Relaxed crystal structures

MgAg2Cd (Fm-3m), relaxed in PBE:
{"group": "Fm-3m", "cell": {"a": 6.714}, "sites": [["Mg", "4a", 0, 0, 0], ["Ag", "8c", 0.25, 0.25, 0.25], ["Cd", "4b", 0.5, 0.5, 0.5]]}

AgAuCd2 (Fm-3m), relaxed in PBE:
{"group": "Fm-3m", "cell": {"a": 6.767}, "sites": [["Au", "4a", 0, 0, 0], ["Cd", "8c", 0.25, 0.25, 0.25], ["Ag", "4b", 0.5, 0.5, 0.5]]}

MgPt6Cd (Fm-3m), relaxed in PBE:
{"group": "Fm-3m", "cell": {"a": 8.008}, "sites": [["Mg", "4a", 0, 0, 0], ["Cd", "4b", 0.5, 0.5, 0.5], ["Pt", "24d", 0, 0.25, 0.25]]}

MgPt6Ag (Fm-3m), relaxed in PBE:
{"group": "Fm-3m", "cell": {"a": 7.971}, "sites": [["Mg", "4a", 0, 0, 0], ["Ag", "4b", 0.5, 0.5, 0.5], ["Pt", "24d", 0, 0.25, 0.25]]}

MgPt7 (Fm-3m), relaxed in PBE:
{"group": "Fm-3m", "cell": {"a": 7.929}, "sites": [["Mg", "4a", 0, 0, 0], ["Pt", "4b", 0.5, 0.5, 0.5], ["Pt", "24d", 0, 0.25, 0.25]]}

AgCd3Te4 (P-43m), relaxed in PBE:
{"group": "P-43m", "cell": {"a": 6.547}, "sites": [["Ag", "1a", 0, 0, 0], ["Cd", "3c", 0, 0.5, 0.5], ["Te", "4e", 0.2454, 0.2454, 0.2454]]}

AgCd4Te5 (Imm2), relaxed in PBE:
{"group": "Imm2", "cell": {"a": 4.615, "b": 23.289, "c": 6.571}, "sites": [["Ag", "2a", 0, 0, 0.994], ["Cd", "4d", 0, 0.1986, 1.0095], ["Cd", "4d", 0, 0.4015, 0.002], ["Te", "4d", 0, 0.0966, 0.2468], ["Te", "4d", 0, 0.3005, 0.2526], ["Te", "2b", 0, 0.5, 0.2597]]}

MgPt8Ag (C2/m), relaxed in PBE:
{"group": "C2/m", "cell": {"a": 9.761, "b": 5.598, "c": 11.966, "beta": 105.69}, "sites": [["Ag", "2a", 0, 0, 0], ["Ag", "2b", 0, 0.5, 0], ["Pt", "4e", 0.25, 0.25, 0], ["Pt", "4i", 0.9014, 0, 0.2028], ["Pt", "4i", 0.3986, 0, 0.1975], ["Pt", "8j", 0.1546, 0.2507, 0.2055], ["Mg", "4i", 0.8018, 0, 0.4025], ["Pt", "4i", 0.3017, 0, 0.4039], ["Pt", "8j", 0.0497, 0.2506, 0.3998]]}

Pt7Ag (Fm-3m), relaxed in PBE:
{"group": "Fm-3m", "cell": {"a": 7.963}, "sites": [["Pt", "4a", 0, 0, 0], ["Ag", "4b", 0.5, 0.5, 0.5], ["Pt", "24d", 0, 0.25, 0.25]]}

MgPt8Ag (Pm), relaxed in PBE:
{"group": "Pm", "cell": {"a": 4.861, "b": 2.818, "c": 11.612, "beta": 97.78}, "sites": [["Ag", "1a", 0, 0, 0], ["Pt", "1b", 0.5, 0.5, 0.005], ["Pt", "1a", 0.3989, 0, 0.2035], ["Pt", "1b", 0.8957, 0.5, 0.2078], ["Mg", "1a", 0.7997, 0, 0.4017], ["Pt", "1b", 0.302, 0.5, 0.3996], ["Pt", "1a", 0.1997, 0, 0.5945], ["Pt", "1b", 0.6988, 0.5, 0.5972], ["Pt", "1a", 0.5957, 0, 0.8044], ["Pt", "1b", 0.0992, 0.5, 0.795]]}

MgPt7Ag (P312), relaxed in PBE:
{"group": "P312", "cell": {"a": 4.847, "c": 6.98}, "sites": [["Pt", "1a", 0, 0, 0], ["Mg", "1c", "1/3", "2/3", 0], ["Ag", "1e", "2/3", "1/3", 0], ["Pt", "6l", 0.3301, 0.9973, 0.3299]]}
